Relaxed structures: ZnO/Mg0.1875Zn0.8125O on Mg0.3125Zn0.6875O(0001)

Each layer is strained to the substrate's lattice, and an alloy is one quasirandom cell.

Bulk Mg0.1875Zn0.8125O, strained in its (0001) plane (Mg0.1875Zn0.8125O), relaxed in r2SCAN+rVV10:
{"group": "Cm", "cell": {"a": 11.189, "b": 6.46, "c": 10.391, "beta": 90.0}, "sites": [["Mg", "2a", 0.1666, 0, 0.6273], ["Mg", "2a", 0.3336, 0.5, 0.8775], ["Mg", "2a", 0.3341, 0, 0.8779], ["O", "2a", 0.167, 0, 0.9342], ["O", "2a", 0.1672, 0.5, 0.4362], ["O", "2a", 0.1672, 0.5, 0.9358], ["O", "2a", 0.1672, 0, 0.4382], ["O", "2a", 0.3319, 0, 0.6886], ["O", "2a", 0.3332, 0.5, 0.688], ["O", "2a", 0.3336, 0, 0.1847], ["O", "2a", 0.3339, 0.5, 0.1855], ["O", "4b", 0.0831, 0.249, 0.6857], ["O", "4b", 0.0841, 0.2496, 0.1863], ["O", "4b", 0.4154, 0.2502, 0.9358], ["O", "4b", 0.4169, 0.2495, 0.4359], ["Zn", "2a", 0.1662, 0.5, 0.6268], ["Zn", "2a", 0.1665, 0, 0.1245], ["Zn", "2a", 0.1667, 0.5, 0.126], ["Zn", "2a", 0.3329, 0, 0.375], ["Zn", "2a", 0.3338, 0.5, 0.3761], ["Zn", "4b", 0.0818, 0.251, 0.8765], ["Zn", "4b", 0.0841, 0.2492, 0.3765], ["Zn", "4b", 0.4159, 0.2483, 0.6264], ["Zn", "4b", 0.418, 0.2502, 0.1258]]}

A superlattice of the two layers (6 Mg, 48 O and 42 Zn atoms), relaxed in r2SCAN:
96
Lattice="6.46 0 0 -3.23 5.5945 0 0 0 31.2137" pbc="T T T"
O 3.23 3.734 0.638
O 1.617 0.938 0.658
O 4.843 0.938 0.658
O 0 3.734 0.658
Zn 0 1.869 1.283
Zn 3.23 1.877 1.287
Zn -1.62 4.664 1.284
Zn 1.62 4.664 1.284
O 0 1.866 3.261
O 3.23 1.867 3.264
O -1.616 4.663 3.261
O 1.615 4.663 3.261
Zn 1.615 0.933 3.888
Zn 4.845 0.933 3.888
Zn 0 3.731 3.888
Zn 3.23 3.732 3.89
O 1.615 0.931 5.867
O 4.845 0.931 5.867
O 0 3.729 5.867
O 3.23 3.729 5.868
Zn 0 1.864 6.495
Zn 3.23 1.864 6.495
Zn -1.615 4.661 6.495
Zn 1.615 4.661 6.495
O 0 1.863 8.476
O 3.23 1.863 8.475
O -1.615 4.661 8.476
O 1.615 4.661 8.476
Zn 1.615 0.931 9.107
Zn 4.844 0.931 9.107
Zn 0 3.728 9.105
Zn 3.23 3.727 9.105
O 1.615 0.934 11.089
O 4.844 0.934 11.089
O 0 3.729 11.086
O 3.23 3.728 11.086
Zn 0 1.866 11.72
Zn 3.23 1.866 11.723
Zn -1.616 4.662 11.715
Zn 1.615 4.662 11.715
O 0 1.87 13.702
O 3.23 1.871 13.706
O -1.616 4.664 13.694
O 1.616 4.664 13.694
Zn 1.614 0.93 14.328
Zn 4.846 0.93 14.328
Zn 0 3.74 14.329
Zn 3.23 3.74 14.335
O 1.613 0.954 16.302
O 4.847 0.954 16.302
O 0 3.724 16.303
O 3.23 3.722 16.313
Mg 0 1.863 16.907
Mg 3.23 1.856 16.901
Zn -1.611 4.683 16.909
Zn 1.612 4.683 16.909
O 0 1.869 18.868
O 3.23 1.891 18.862
O -1.625 4.667 18.892
O 1.626 4.667 18.892
Zn 1.628 0.946 19.506
Zn 4.832 0.946 19.506
Zn 0 3.739 19.499
Mg 3.23 3.736 19.502
O 1.62 0.927 21.486
O 4.84 0.927 21.486
O 0 3.72 21.48
O 3.23 3.721 21.461
Zn 0 1.855 22.107
Zn 3.23 1.868 22.124
Zn -1.62 4.65 22.103
Zn 1.621 4.65 22.103
O 0 1.851 24.087
O 3.23 1.856 24.101
O -1.618 4.646 24.08
O 1.618 4.646 24.08
Zn 1.614 0.91 24.713
Zn 4.847 0.91 24.713
Zn 0 3.72 24.708
Zn 3.23 3.725 24.73
O 1.614 0.943 26.688
O 4.846 0.943 26.688
O 0 3.713 26.685
O 3.23 3.714 26.706
Mg 3.23 1.847 27.291
Mg 0 1.854 27.291
Zn -1.608 4.673 27.3
Zn 1.608 4.673 27.3
O 0 1.87 29.252
O 3.23 1.889 29.252
O -1.625 4.665 29.281
O 1.625 4.665 29.281
Zn 1.625 0.945 29.894
Zn 4.835 0.945 29.894
Zn 0 3.738 29.892
Mg 3.23 3.735 29.892

A superlattice of the two layers (4 Mg, 48 O and 44 Zn atoms), relaxed in r2SCAN:
96
Lattice="6.46 0 0 -3.23 5.5945 0 0 0 31.2137" pbc="T T T"
O 0 1.865 0.657
O 3.23 1.867 0.659
O -1.616 4.663 0.657
O 1.616 4.663 0.657
Zn 1.614 0.933 1.283
Zn 4.845 0.933 1.283
Zn 0 3.73 1.282
Zn 3.23 3.732 1.285
O 1.615 0.933 3.259
O 4.845 0.933 3.259
O 0 3.73 3.259
O 3.23 3.73 3.261
Zn 0 1.865 3.886
Zn 3.23 1.865 3.886
Zn -1.615 4.663 3.886
Zn 1.614 4.663 3.886
O 0 1.866 5.863
O 3.23 1.866 5.863
O -1.615 4.663 5.863
O 1.615 4.663 5.863
Zn 1.615 0.934 6.492
Zn 4.845 0.934 6.492
Zn 0 3.731 6.491
Zn 3.23 3.731 6.491
O 1.615 0.935 8.47
O 4.845 0.935 8.47
O 0 3.733 8.469
O 3.23 3.733 8.469
Zn 0 1.868 9.097
Zn 3.23 1.869 9.099
Zn -1.615 4.665 9.099
Zn 1.616 4.665 9.099
O 0 1.872 11.075
O 3.23 1.873 11.078
O -1.616 4.667 11.079
O 1.616 4.667 11.079
Zn 1.615 0.939 11.705
Zn 4.845 0.939 11.705
Zn 0 3.736 11.707
Zn 3.23 3.736 11.715
O 1.614 0.938 13.684
O 4.846 0.938 13.684
O 0 3.734 13.687
O 3.23 3.736 13.698
Zn 0 1.869 14.32
Zn 3.23 1.863 14.319
Zn -1.609 4.672 14.32
Zn 1.61 4.672 14.32
O 0 1.866 16.299
O 3.23 1.882 16.296
O -1.626 4.66 16.299
O 1.626 4.66 16.299
Zn 1.626 0.932 16.919
Zn 4.834 0.932 16.919
Zn 0 3.742 16.912
Mg 3.23 3.734 16.912
O 1.619 0.923 18.9
O 4.841 0.923 18.9
O 0 3.718 18.894
O 3.23 3.717 18.872
Zn 0 1.852 19.523
Zn 3.23 1.864 19.539
Zn -1.621 4.646 19.518
Zn 1.621 4.646 19.518
O 0 1.85 21.502
O 3.23 1.855 21.514
O -1.618 4.644 21.494
O 1.618 4.644 21.494
Zn 1.613 0.909 22.126
Zn 4.847 0.909 22.126
Zn 0 3.72 22.123
Zn 3.23 3.723 22.143
O 1.613 0.943 24.099
O 4.847 0.943 24.099
O 0 3.713 24.096
O 3.23 3.713 24.115
Mg 3.23 1.846 24.698
Mg 0 1.854 24.701
Zn -1.609 4.673 24.707
Zn 1.609 4.673 24.707
O 0 1.869 26.659
O 3.23 1.888 26.655
O -1.625 4.665 26.685
O 1.625 4.665 26.685
Zn 1.626 0.944 27.296
Zn 4.834 0.944 27.296
Zn 0 3.738 27.294
Mg 3.23 3.734 27.293
O 3.23 3.731 29.249
O 1.617 0.934 29.271
O 4.843 0.934 29.271
O 0 3.73 29.272
Zn 0 1.864 29.893
Zn 3.23 1.874 29.899
Zn -1.62 4.66 29.895
Zn 1.62 4.66 29.895
